Relaxed point defects in GaAl2N3 (Cmc21)

Each is one defect in a periodic cell, named by the atoms that it adds and removes. Nearby atoms may have rearranged, and its site needn't be the most stable one. Unless it was free, the lattice is the bulk crystal's, which may come from another functional.

One N vacancy (Al32Ga16N47, net moment 1 μB), relaxed in r2SCAN:
95
Lattice="0 -10.8407 0 9.3914 5.4203 0 0 -16.261 10.1121" pbc="T T T"
Al 1.563 -6.342 0.017
Ga 4.695 -6.341 0
Ga 0 -3.631 0.003
Al 3.115 -3.619 0.003
Ga 4.697 -0.92 0
Al 7.828 -0.922 0.017
Al 6.276 1.801 0.003
Ga 0 -9.142 0.08
N 1.601 -11.708 1.896
N 3.07 -9 1.883
N 6.299 -9.009 1.902
N 1.592 -6.305 1.911
N 7.791 -6.288 1.896
N 3.093 -3.589 1.902
N 6.322 -3.58 1.883
N 7.8 -0.884 1.911
N 4.694 -6.366 1.961
N 0 -3.652 1.963
N 4.698 -0.946 1.961
Ga 0 -12.634 2.528
Al 3.122 -12.647 2.529
Al 1.559 -9.921 2.503
Ga 4.689 -9.924 2.528
Al 7.821 -9.946 2.533
Al 3.109 -7.223 2.532
Al 6.27 -7.227 2.529
Al 1.57 -4.526 2.533
Ga 4.703 -4.504 2.528
Al 7.832 -4.501 2.503
Al 6.283 -1.803 2.532
Ga 0 -7.295 2.594
N 1.612 -15.37 4.428
N 3.089 -12.659 4.424
N 6.3 -12.663 4.427
N 1.586 -9.951 4.401
N 7.78 -9.949 4.428
N 3.091 -7.243 4.427
N 6.303 -7.239 4.424
N 7.805 -4.53 4.401
N 4.705 -15.306 4.484
N 0 -12.601 4.483
N 4.687 -9.885 4.484
N 0 -17.979 4.568
Al 1.585 -17.141 5.074
Ga 0 -14.463 5.057
Al 3.127 -14.438 5.052
Al 6.28 -14.442 5.052
Al 1.568 -11.735 5.054
Ga 4.694 -11.75 5.059
Al 7.806 -11.721 5.074
Ga 0 -9.015 5.064
Al 3.111 -9.021 5.052
Al 6.265 -9.018 5.052
Ga 4.697 -6.329 5.059
Al 7.824 -6.314 5.054
N 3.083 -19.856 6.95
N 3.098 -14.425 6.946
N 6.309 -14.435 6.95
N 6.294 -9.004 6.946
N 0 -19.921 7.023
N 4.696 -17.208 7.018
N 1.615 -17.14 6.964
N 7.794 -17.144 6.953
N 0 -14.504 7.01
N 4.695 -11.787 7.018
N 1.597 -11.724 6.953
N 7.776 -11.719 6.964
Al 1.571 -20.789 7.592
Ga 0 -18.051 7.579
Al 3.122 -18.076 7.589
Al 6.274 -18.07 7.583
Al 1.581 -15.361 7.574
Al 7.821 -15.369 7.592
Ga 4.698 -15.345 7.585
Ga 0 -12.656 7.609
Al 6.269 -12.656 7.589
Al 3.118 -12.649 7.583
Ga 4.693 -9.924 7.585
Al 7.81 -9.94 7.574
N 3.089 -23.512 9.479
N 1.6 -20.819 9.49
N 7.757 -20.818 9.453
N 4.69 -20.738 9.546
N 3.092 -18.104 9.486
N 6.302 -18.092 9.479
N 0 -18.029 9.544
N 1.634 -15.398 9.453
N 7.792 -15.399 9.49
N 4.701 -15.317 9.546
N 6.299 -12.683 9.486
N 0 -23.502 9.577
Al 6.27 -19.871 10.095
Al 1.576 -17.161 10.103
Al 3.121 -14.451 10.095
Al 7.815 -11.74 10.103
